Relaxed surfaces of ZrScCu2As3 (R3m)

Miller indices refer to the conventional cell with roughly a = 3.9 Å, c = 28.3 Å. A slab's termination, or an adsorbate's site, needn't be the most stable one. Unless it was free, the lattice is the bulk crystal's, which may come from another functional.

A (0001) slab (6 As, 4 Cu, 2 Sc and 2 Zr atoms), relaxed in r2SCAN with the first 6 atoms held:
14
Lattice="3.9273 0 0 -1.9637 3.4012 0 0 0 32.2227" pbc="T T F"
Zr 1.964 1.134 12.944
As 0 2.267 14.501
Cu 0 0 15.245
Cu 0 2.267 16.978
As 0 0 17.714
Sc 1.964 1.134 19.217
Cu 0 0 7.868
As 1.964 1.134 8.128
Sc 0 2.267 9.716
As 0 0 11.358
As 0 2.267 20.821
Zr 0 0 22.394
As 1.964 1.134 24.12
Cu 0 2.267 24.144

A (01-15) slab (12 As, 8 Cu, 4 Sc and 4 Zr atoms), relaxed in r2SCAN with the first 12 atoms held:
28
Lattice="3.9273 0 0 1.9637 11.0436 0 0 0 25.6192" pbc="T T F"
As 3.927 0.37 11.01
Zr 3.927 9.496 11.184
As 1.964 7.551 11.342
Sc 3.927 5.582 11.485
As 1.964 3.71 11.686
Cu 3.927 2.496 12.281
Cu 1.964 10.889 13.338
As 3.927 9.668 13.929
Zr 1.964 7.75 14.103
As 3.927 5.805 14.261
Sc 1.964 3.836 14.404
As 3.927 1.964 14.605
As 1.964 1.91 7.808
Cu 3.927 3.078 8.319
Zr 3.927 0.111 8.447
As 3.927 9.212 8.385
As 3.927 5.476 8.626
Sc 1.964 7.323 8.726
Cu 1.964 4.29 9.33
Cu 1.964 1.68 10.255
Cu 1.964 0.709 15.379
Cu 3.927 9.101 16.282
Zr 3.927 5.963 16.827
As 1.964 7.87 16.975
Sc 3.927 2.177 17.217
As 1.964 4.146 17.256
Cu 1.964 10.248 17.352
As 1.964 0.363 17.796

A (01-18) slab (15 As, 10 Cu, 5 Sc and 5 Zr atoms), relaxed in r2SCAN with the first 9 atoms held:
35
Lattice="3.9273 0 0 0 13.1183 0 0 0 25.8842" pbc="T T F"
As 1.964 9.903 11.012
As 0 13.008 12.415
Sc 1.964 1.759 12.635
Cu 1.964 11.692 12.725
As 0 3.711 12.933
Zr 1.964 5.642 13.212
Cu 1.964 8.873 13.165
As 0 7.551 13.47
As 1.964 10.656 14.872
As 0 4.679 7.385
Sc 1.964 6.446 7.886
Cu 1.964 3.62 8.026
As 0 8.344 7.995
As 0 12.078 8.199
Zr 1.964 10.187 8.456
Cu 1.964 13.093 8.92
As 1.964 2.176 9.862
Sc 0 4.068 10.128
Cu 0 0.871 10.227
As 1.964 6.024 10.519
Cu 0 11.338 10.556
Zr 0 7.947 10.791
Sc 0 12.516 15.063
As 1.964 1.389 15.321
Cu 0 9.277 15.357
Zr 0 3.363 15.678
Cu 0 6.627 15.683
As 1.964 5.28 15.997
Cu 1.964 7.393 17.085
Sc 1.964 10.314 17.469
As 0 8.441 17.666
Cu 1.964 3.782 17.78
Zr 1.964 0.935 17.879
As 0 12.191 17.913
As 0 2.753 18.477

A (0 1 -1 11) slab (15 As, 10 Cu, 5 Sc and 5 Zr atoms), relaxed in r2SCAN with the first 13 atoms held:
35
Lattice="3.9273 0 0 1.9637 15.6638 0 0 0 25.4757" pbc="T T F"
Zr 3.927 6.695 11.248
As 1.964 14.094 11.616
Cu 3.927 9.893 11.708
Cu 3.927 12.746 11.716
As 1.964 8.54 11.802
Sc 1.964 0.243 12.127
As 3.927 2.124 12.728
Zr 1.964 3.987 13.306
As 3.927 11.386 13.674
Cu 1.964 7.185 13.766
Cu 1.964 10.038 13.774
As 3.927 5.832 13.86
Sc 1.964 13.198 14.184
As 3.927 4.007 7.402
Cu 1.964 2.852 7.849
Sc 1.964 5.666 8.177
As 3.927 7.53 8.572
Zr 1.964 9.289 9.342
As 1.964 1.097 9.38
As 3.927 11.15 9.518
Cu 3.927 0.059 9.979
Sc 3.927 2.943 9.995
Cu 1.964 12.118 10.262
As 1.964 4.825 10.716
As 3.927 15.106 14.736
Cu 3.927 7.741 15.281
Zr 3.927 1.314 15.421
Cu 3.927 4.173 15.448
As 1.964 8.742 15.925
As 1.964 3.211 16.133
Sc 3.927 10.582 16.15
As 1.964 12.368 16.918
Zr 3.927 14.208 17.186
Cu 1.964 1.369 17.543
As 3.927 0.244 18.073
